Relaxed structures: F-43m CuI(110) on F-43m NbFeSb(110)

3 cells of CuI(110) on 3 of NbFeSb(110), with [1-1-2] along [1-1-2]; the film is strained by −1.2% and −1.2% in the plane and +1.4% along its normal. The learned potential PET-MAD placed the film on the substrate, for up to three pairs of terminations. DFT then relaxed up to 6 Å on each side of the interface, with the rest of the substrate held and the rest of the film rigid, and the same atoms of each slab alone.

The interface (27 Cu, 33 Fe, 27 I, 33 Nb and 33 Sb atoms), relaxed in r2SCAN+rVV10:
153
Lattice="4.1792 5.9102 0 -8.3583 5.9102 0 0 0 53.76" pbc="T T F"
Sb -4.182 3.039 6.535
Sb -0.003 3.039 6.535
Sb -4.182 8.949 6.535
Nb -0.002 0.054 6.827
Nb -4.181 5.965 6.827
Nb -0.002 5.965 6.827
Fe -2.087 1.48 6.888
Fe -6.266 7.39 6.888
Fe -2.087 7.39 6.888
Nb -2.089 2.962 8.729
Nb 2.09 2.962 8.729
Nb -2.089 8.872 8.729
Fe -4.179 4.489 8.795
Fe 0 4.489 8.795
Fe -4.179 10.399 8.795
Sb -6.269 5.913 8.864
Sb -2.09 5.913 8.864
Sb 2.09 5.913 8.864
Nb 0.001 0.015 10.924
Fe -2.09 1.488 10.932
Sb -4.18 2.97 10.866
Sb -0.001 2.97 10.866
Nb -4.178 5.925 10.924
Nb 0.001 5.925 10.924
Fe -6.269 7.399 10.932
Fe -2.09 7.399 10.932
Sb -4.18 8.88 10.866
Nb -2.09 2.955 12.988
Nb 2.09 2.955 12.988
Fe -4.179 4.433 12.988
Fe 0 4.433 12.988
Sb -6.269 5.91 12.988
Sb -2.09 5.91 12.988
Sb 2.09 5.91 12.988
Nb -2.09 8.865 12.988
Fe -4.179 10.343 12.988
Nb 0 0 15.077
Fe -2.09 1.478 15.077
Sb -4.179 2.955 15.077
Sb 0 2.955 15.077
Nb -4.179 5.91 15.077
Nb 0 5.91 15.077
Fe -6.269 7.388 15.077
Fe -2.09 7.388 15.077
Sb -4.179 8.865 15.077
Nb -2.09 2.955 17.167
Nb 2.09 2.955 17.167
Fe -4.179 4.433 17.167
Fe 0 4.433 17.167
Sb -6.269 5.91 17.167
Sb -2.09 5.91 17.167
Sb 2.09 5.91 17.167
Nb -2.09 8.865 17.167
Fe -4.179 10.343 17.167
Nb 0 0 19.256
Fe -2.09 1.478 19.256
Sb -4.179 2.955 19.256
Sb 0 2.955 19.256
Nb -4.179 5.91 19.256
Nb 0 5.91 19.256
Fe -6.269 7.388 19.256
Fe -2.09 7.388 19.256
Sb -4.179 8.865 19.256
Nb -2.09 2.955 21.346
Nb 2.09 2.955 21.346
Fe -4.179 4.433 21.346
Fe 0 4.433 21.346
Sb -6.269 5.91 21.346
Sb -2.09 5.91 21.346
Sb 2.09 5.91 21.346
Nb -2.09 8.865 21.346
Fe -4.179 10.343 21.346
Sb -0.005 2.962 23.442
Nb -4.161 5.92 23.425
Nb -0.007 5.908 23.432
Nb 4.17 5.908 23.41
Fe -6.27 7.393 23.411
Fe 2.08 7.382 23.422
Sb -4.156 8.866 23.45
Sb -0.018 8.87 23.439
Fe -2.083 7.373 23.457
Nb -2.126 2.95 25.504
Fe -4.182 4.469 25.541
Sb -6.287 5.887 25.452
Sb 2.081 5.867 25.485
Nb -6.257 8.842 25.519
Fe -0.015 4.443 25.58
Sb -2.075 5.915 25.558
Nb -2.049 8.866 25.625
Fe -4.168 10.326 25.559
Sb -0.032 2.798 27.496
Nb -4.234 5.883 27.54
Fe -6.301 7.346 27.456
Fe 2.081 7.312 27.48
Sb -4.236 8.824 27.65
Nb -4.193 11.765 27.565
Sb -4.044 3.05 27.727
Nb 0.037 5.975 27.651
Fe -2.016 7.345 27.704
Cu -2.323 5.534 29.348
Cu 2.23 5.877 29.452
I -6.322 6.198 29.756
Cu -4.065 10.249 29.765
I -0.001 4.552 30.201
I -1.867 8.173 30.316
I -1.845 1.602 31.902
Cu 0.033 8.653 31.945
I -3.435 5.239 31.997
I -4.884 9.425 32.108
Cu 1.504 5.163 32.244
Cu -5.373 6.899 32.171
Cu -2.127 5.856 34.113
Cu -0.665 1.947 34.168
I 0.046 4.444 34.233
I -6.886 6.392 34.173
I -1.306 8.305 34.187
Cu -3.387 9.808 34.196
I -2.008 1.462 36.318
Cu -4.13 2.927 36.319
Cu 1.442 4.897 36.319
I -3.401 5.402 36.318
Cu -5.523 6.867 36.319
I -4.794 9.342 36.318
Cu -0.648 1.942 38.464
I 0.082 4.417 38.462
Cu -2.041 5.882 38.464
I -6.883 6.387 38.462
I -1.311 8.357 38.462
Cu -3.434 9.822 38.464
I -2.008 1.462 40.607
Cu -4.13 2.927 40.608
Cu 1.442 4.897 40.608
I -3.401 5.402 40.607
Cu -5.523 6.867 40.608
I -4.794 9.342 40.607
I 0.036 4.402 42.711
I -6.93 6.372 42.711
I -1.358 8.342 42.711
Cu -0.696 1.925 42.827
Cu -2.088 5.866 42.827
Cu -3.482 9.806 42.827
I -3.535 5.351 44.863
I 2.037 7.322 44.863
I -4.928 9.292 44.863
Cu 1.161 4.786 45.01
Cu -5.805 6.756 45.01
Cu -0.232 8.726 45.01
Cu 0.021 2.204 45.99
Cu -1.372 6.145 45.99
Cu -2.765 10.085 45.99
I 0.019 4.419 47.24
I -6.946 6.389 47.24
I -1.374 8.359 47.24

The strained slab of F-43m CuI(110) alone (27 Cu and 27 I atoms), relaxed in r2SCAN+rVV10:
54
Lattice="4.1792 5.9102 0 -8.3583 5.9102 0 0 0 30.72" pbc="T T F"
I -7 6.462 6.6
I -1.395 8.353 6.571
I -0.093 4.401 6.721
Cu -2.836 10.103 7.68
Cu -1.475 6.195 7.913
Cu 0.148 2.252 8.152
Cu -5.871 6.808 8.833
Cu -0.23 8.643 8.804
Cu 1.207 4.658 8.87
I 2.006 7.247 8.948
I -3.627 5.32 8.981
I -4.87 9.282 8.988
Cu -0.7 1.922 10.927
Cu -2.111 5.854 10.956
I 0.007 4.39 11.15
I -6.945 6.366 11.14
I -1.357 8.318 11.122
Cu -3.461 9.798 11.056
I -2.009 1.45 13.227
Cu 1.441 4.886 13.228
I -3.402 5.391 13.227
Cu -5.524 6.856 13.228
Cu 0.048 8.826 13.228
I -4.795 9.331 13.227
Cu -0.649 1.931 15.373
I 0.081 4.405 15.371
Cu -2.042 5.871 15.373
I -6.884 6.375 15.371
I -1.312 8.346 15.371
Cu -3.435 9.811 15.373
I -2.009 1.45 17.516
Cu 1.441 4.886 17.517
I -3.402 5.391 17.516
Cu -5.524 6.856 17.517
Cu 0.048 8.826 17.517
I -4.795 9.331 17.516
I 0.035 4.391 19.62
I -6.931 6.361 19.62
I -1.358 8.331 19.62
Cu -0.696 1.914 19.735
Cu -2.089 5.854 19.735
Cu -3.483 9.795 19.735
I -3.536 5.34 21.772
I 2.036 7.31 21.772
I -4.929 9.28 21.772
Cu 1.16 4.775 21.919
Cu -5.806 6.745 21.919
Cu -0.233 8.715 21.919
Cu 0.02 2.193 22.899
Cu -1.373 6.133 22.899
Cu -2.766 10.073 22.899
I 0.019 4.408 24.149
I -6.947 6.378 24.149
I -1.374 8.348 24.149
